Relaxed point defects in Y4InN3 (P63/mmc)

Each is one defect in a periodic cell, named by the atoms that it adds and removes. Nearby atoms may have rearranged, and its site needn't be the most stable one. Unless it was free, the lattice is the bulk crystal's, which may come from another functional.

One In vacancy (In13N42Y56), relaxed in r2SCAN:
111
Lattice="-8.7354 -3.026 0 6.9884 -6.0521 0 0 0 27.035" pbc="T T T"
N -3.495 -6.054 0.017
N -0.002 -6.05 0.017
N 3.494 -6.051 0.016
N -8.733 -3.026 0.017
N -5.243 -3.027 0.016
N -1.746 -3.027 0.016
N 1.747 -3.026 0.019
Y -1.747 -7.061 1.4
Y 1.75 -7.063 1.385
Y -6.989 -4.034 1.385
Y -3.494 -4.031 1.385
Y 0 -4.035 1.385
Y 3.495 -4.034 1.385
Y -1.75 -1.01 1.385
N -0.013 -8.063 2.922
N -5.225 -5.057 2.905
N -1.746 -5.058 2.922
N 1.727 -5.05 2.905
N 5.254 -5.035 2.922
N -3.494 -2.017 2.893
N 0.004 -1.997 2.905
Y 3.498 -6.056 4.146
Y -3.527 -6.03 4.142
Y 0.035 -6.035 4.142
Y -5.24 -3.021 4.146
Y -1.752 -3.028 4.146
Y 1.747 -3.026 4.15
Y -0.003 -0.039 4.142
In 1.754 -7.09 6.759
In 3.486 -4.061 6.759
In -6.961 -4.028 6.759
In -3.472 -4.014 6.759
In -0.019 -4.015 6.759
In -1.776 -1 6.759
Y 3.498 -6.056 9.372
Y -3.527 -6.03 9.376
Y 0.035 -6.035 9.376
Y -5.24 -3.021 9.372
Y -1.752 -3.028 9.372
Y 1.747 -3.026 9.368
Y -0.003 -0.039 9.376
N -0.013 -8.063 10.595
N -5.225 -5.057 10.612
N -1.746 -5.058 10.595
N 1.727 -5.05 10.612
N 5.254 -5.035 10.595
N -3.494 -2.017 10.625
N 0.004 -1.997 10.612
Y -1.747 -7.061 12.117
Y 1.75 -7.063 12.133
Y -6.989 -4.034 12.133
Y -3.494 -4.031 12.133
Y 0 -4.035 12.133
Y 3.495 -4.034 12.133
Y -1.75 -1.01 12.133
N -3.495 -6.054 13.5
N -0.002 -6.05 13.5
N 3.494 -6.051 13.501
N -8.733 -3.026 13.5
N -5.243 -3.027 13.501
N -1.746 -3.027 13.501
N 1.747 -3.026 13.498
Y 0 -8.069 14.874
Y -5.241 -5.043 14.876
Y -1.748 -5.044 14.874
Y 1.747 -5.043 14.876
Y 5.242 -5.044 14.874
Y -3.494 -2.017 14.877
Y 0 -2.018 14.876
N -1.747 -7.061 16.389
N 1.747 -7.06 16.389
N -6.988 -4.034 16.39
N -3.495 -4.035 16.389
N -0.001 -4.035 16.39
N 3.495 -4.035 16.39
N -1.747 -1.009 16.389
Y -3.494 -6.052 17.635
Y 0 -6.052 17.635
Y 3.495 -6.052 17.636
Y -5.242 -3.026 17.636
Y -1.747 -3.026 17.636
Y 1.747 -3.026 17.635
Y 0 0 17.635
In -0.006 -8.069 20.276
In -5.242 -5.046 20.276
In -1.745 -5.049 20.276
In 1.745 -5.042 20.276
In 5.245 -5.039 20.276
In -3.494 -2.017 20.276
In 0.003 -2.016 20.276
Y -3.494 -6.052 22.917
Y 0 -6.052 22.917
Y 3.495 -6.052 22.916
Y -5.242 -3.026 22.916
Y -1.747 -3.026 22.916
Y 1.747 -3.026 22.917
Y 0 0 22.917
N -1.747 -7.061 24.163
N 1.747 -7.06 24.163
N -6.988 -4.034 24.163
N -3.495 -4.035 24.163
N -0.001 -4.035 24.163
N 3.495 -4.035 24.163
N -1.747 -1.009 24.163
Y 0 -8.069 25.679
Y -5.241 -5.043 25.677
Y -1.748 -5.044 25.679
Y 1.747 -5.043 25.677
Y 5.242 -5.044 25.679
Y -3.494 -2.017 25.675
Y 0 -2.018 25.677
